Relaxed structures: P41212 TeO2(101) on F-43m SiC(110)

2 cells of TeO2(101) on 6 of SiC(110), with [10-1] along [001]; the film is strained by −3.1% and −3.4% in the plane and +2.3% along its normal. The learned potential PET-MAD placed the film on the substrate, for up to three pairs of terminations. DFT then relaxed up to 6 Å on each side of the interface, with the rest of the substrate held and the rest of the film rigid, and the same atoms of each slab alone.

The strained slab of P41212 TeO2(101) alone (80 O and 40 Te atoms), relaxed in r2SCAN+rVV10:
120
Lattice="0 8.7007 0 -9.2285 0 0 0 0 33.6" pbc="T T F"
O -7.17 4.618 7.05
O -2.557 4.617 7.05
Te -7.985 6.383 7.229
Te -3.371 6.383 7.229
O -8.673 8.391 7.42
O -4.058 8.391 7.42
O -7.095 1.932 7.573
O -2.481 1.932 7.573
Te -5.886 3.331 7.936
Te -1.272 3.331 7.936
O -6.514 7.042 8.201
O -1.9 7.041 8.201
O -8.888 5.712 8.828
O -4.273 5.711 8.828
Te -8.016 0.672 8.886
Te -3.401 0.672 8.886
O -4.709 2.004 9.168
O -0.095 2.003 9.169
O -6.43 3.953 9.641
O -1.815 3.953 9.641
Te -5.585 6.523 10.018
Te -0.971 6.523 10.019
O -4.91 8.253 10.041
O -0.296 8.253 10.042
Te -7.925 3.604 11.219
Te -3.311 3.604 11.219
O -7.336 1.824 11.315
O -2.722 1.825 11.315
O -8.673 6.085 11.454
O -4.059 6.085 11.454
O -6.881 8.009 11.892
O -2.267 8.01 11.892
Te -5.729 0.801 12.211
Te -1.114 0.802 12.211
O -6.59 4.422 12.305
O -1.976 4.422 12.305
O -8.899 3.163 13.031
O -4.285 3.163 13.031
Te -8.016 6.787 13.1
Te -3.402 6.787 13.1
O -9.225 8.221 13.424
O -4.611 8.221 13.424
O -6.375 1.434 13.869
O -1.761 1.434 13.869
O -5.031 5.75 14.021
O -0.416 5.75 14.021
Te -5.642 3.976 14.1
Te -1.028 3.976 14.1
Te -7.946 1.142 15.373
Te -3.332 1.142 15.373
O -7.325 8.069 15.439
O -2.711 8.069 15.439
O -8.681 3.679 15.594
O -4.067 3.679 15.594
O -6.919 5.591 16.053
O -2.305 5.591 16.053
O -6.59 1.958 16.443
O -1.976 1.958 16.443
Te -5.707 7.025 16.367
Te -1.093 7.025 16.367
O -8.899 0.7 17.169
O -4.285 0.7 17.169
Te -8.016 4.324 17.238
Te -3.402 4.324 17.238
O -9.225 5.758 17.562
O -4.611 5.758 17.562
O -6.375 7.672 18.008
O -1.761 7.672 18.008
Te -5.642 1.513 18.238
Te -1.028 1.513 18.238
O -5.031 3.287 18.159
O -0.416 3.287 18.159
Te -7.946 7.38 19.511
Te -3.332 7.38 19.511
O -7.325 5.606 19.577
O -2.711 5.606 19.577
O -8.681 1.216 19.733
O -4.067 1.216 19.733
O -6.919 3.128 20.191
O -2.305 3.128 20.191
Te -5.707 4.562 20.505
Te -1.093 4.562 20.505
O -6.59 8.196 20.581
O -1.976 8.196 20.581
O -8.899 6.938 21.307
O -4.285 6.938 21.307
Te -8.016 1.86 21.376
Te -3.402 1.86 21.376
O -9.189 3.34 21.716
O -4.575 3.34 21.716
O -6.378 5.258 22.147
O -1.764 5.258 22.147
O -5.031 0.838 22.286
O -0.416 0.838 22.286
Te -5.619 7.758 22.407
Te -1.004 7.758 22.407
O -7.225 3.087 23.572
O -2.61 3.087 23.572
Te -7.89 4.831 23.597
Te -3.276 4.831 23.597
O -8.732 7.413 23.974
O -4.117 7.413 23.974
O -6.979 0.634 24.443
O -2.365 0.634 24.443
Te -5.683 1.993 24.712
Te -1.069 1.993 24.712
O -6.528 5.638 24.746
O -1.913 5.638 24.746
O -8.785 4.327 25.451
O -4.171 4.327 25.451
Te -8.178 8.026 25.688
Te -3.564 8.026 25.688
O -4.745 0.755 26.055
O -0.13 0.755 26.055
O -6.349 2.969 26.186
O -1.734 2.969 26.186
Te -5.683 4.98 26.394
Te -1.068 4.98 26.394
O -4.872 6.764 26.583
O -0.258 6.764 26.583
